Relaxed structures from a DFT study of a free-standing 0.74 nm thick (11-20) film of Co (P63/mmc); 6 atomic layers

They can include metastable forms, forms that only their symmetry keeps from distorting, and reference structures, such as a clean host or a free molecule. Many lattices were held, and may come from another functional.

A film (12 Co atoms, net moment 20.2 μB), relaxed in PBEsol:
12
Lattice="3.9624 0 0 0 4.2505 0 0 0 21.1" pbc="T T F"
Co 0.991 1.456 7.578
Co 2.972 2.795 7.578
Co 2.972 0.699 8.671
Co 0.991 3.552 8.671
Co 0.991 1.418 9.941
Co 2.972 2.832 9.941
Co 2.972 0.707 11.159
Co 0.991 3.543 11.159
Co 0.991 1.426 12.429
Co 2.972 2.824 12.429
Co 2.972 0.669 13.522
Co 0.991 3.581 13.522
